Relaxed structures from a DFT study of the aqueous cleavage of the Si-O bond of Si(OH)3-OB(OH)3⁻ (a cluster model of borosilicate glass) by OH⁻; 3 further explicit waters

They can include metastable forms and fragments. Learned potentials proposed many of the starting structures.

The reactants' complex (1 B, 13 H, 11 O and 1 Si atoms, charge -2, singlet), relaxed in B3LYP-D4 in a continuum of water:
26
pbc="F F F"
O -0.616 -0.999 2.351
B -1.159 -1.24 0.981
O -0.242 -2.087 0.187
O -2.419 -2.006 1.021
O -1.393 0.091 0.393
Si -0.596 1.093 -0.611
O 0.953 1.269 -0.241
O -1.383 2.566 -0.597
O -0.852 0.619 -2.18
O 2.32 3.257 -1.279
O 1.157 1.107 2.466
O -0.981 -2.129 -2.361
O 2.341 -0.94 -0.068
H -0.412 -1.84 2.782
H 0.675 -1.741 0.184
H -3.107 -1.477 1.447
H 1.854 -0.058 -0.148
H -1.123 3.168 0.115
H -0.932 -0.354 -2.323
H 2.252 3.155 -2.239
H 1.147 1.265 1.485
H 1.784 2.491 -0.902
H -1.896 -2.446 -2.398
H -0.722 -2.194 -1.394
H 2.791 -0.898 0.788
H 0.556 0.328 2.541

The products' complex (1 B, 13 H, 11 O and 1 Si atoms, charge -2, singlet), relaxed in B3LYP-D4 in a continuum of water:
26
pbc="F F F"
O -0.414 0.874 1.944
B 1.077 0.809 1.828
O 1.517 2.086 1.198
O 1.608 0.643 3.188
O 1.53 -0.307 0.991
Si -0.342 1.106 -1.583
O -1.115 1.294 -3.037
O 0.766 -0.026 -1.662
O 0.281 2.587 -1.17
O -1.546 0.754 -0.48
O -2.024 -2.02 -0.463
O 0.05 -2.449 -2.252
O -0.089 -2.46 1.585
H -0.738 0.089 2.411
H 1.318 2.826 1.788
H 2.559 0.47 3.153
H -1.857 1.917 -3.066
H 1.297 -0.197 0.035
H 0.784 2.526 -0.314
H -1.21 0.809 0.46
H -1.958 -1.038 -0.464
H -1.377 -2.287 -1.159
H 0.346 -1.493 -2.058
H -0.182 -2.457 -3.192
H 0.524 -1.707 1.392
H -0.807 -2.348 0.924

An intermediate (1 B, 13 H, 11 O and 1 Si atoms, charge -2, singlet), relaxed in B3LYP-D4 in a continuum of water:
26
pbc="F F F"
O 0.643 -0.871 2.338
B -0.127 -1.101 1.07
O 0.424 -2.29 0.422
O -1.569 -1.304 1.384
O -0.058 0.105 0.229
Si 0.38 0.432 -1.34
O -1.086 1.415 -1.649
O -0.088 -0.556 -2.64
O 1.329 1.826 -1.559
O -1.108 2.165 1.6
O 3.107 -0.217 1.238
O -3.122 -0.129 -0.579
O 1.856 -0.597 -1.176
H 0.284 -0.101 2.803
H 1.103 -1.978 -0.208
H -1.711 -2.147 1.836
H -1.121 2.208 -1.096
H -0.903 -0.241 -3.056
H 2.267 1.642 -1.407
H -0.733 1.401 1.083
H 2.288 -0.423 1.749
H -2.067 2.052 1.532
H -2.431 0.45 -0.986
H -2.626 -0.608 0.126
H 2.276 -0.814 -2.02
H 2.792 -0.319 0.308

An intermediate (1 B, 13 H, 11 O and 1 Si atoms, charge -2, singlet), relaxed in B3LYP-D4 in a continuum of water:
26
pbc="F F F"
O -1.868 0.407 -1.923
B -0.434 0.146 -1.617
O 0.422 1.278 -1.94
O 0.062 -1.022 -2.362
O -0.396 -0.123 -0.137
Si -0.738 1.074 1.303
O -0.697 -0.234 2.339
O -0.917 2.23 2.592
O 0.703 1.832 0.805
O -2.167 1.526 0.554
O 2.94 0.135 0.494
O -0.033 -2.38 0.905
O 2.018 -2.21 -0.762
H -1.954 0.946 -2.721
H 0.669 1.728 -1.113
H -0.613 -1.715 -2.398
H -0.513 -1.122 1.924
H -1.683 2.064 3.156
H 0.906 2.622 1.327
H -2.268 1.137 -0.345
H 2.619 -0.681 0.045
H 2.146 0.703 0.587
H 1.303 -2.404 -0.083
H -0.716 -3.028 0.68
H -0.27 -1.112 0.163
H 1.479 -1.795 -1.473
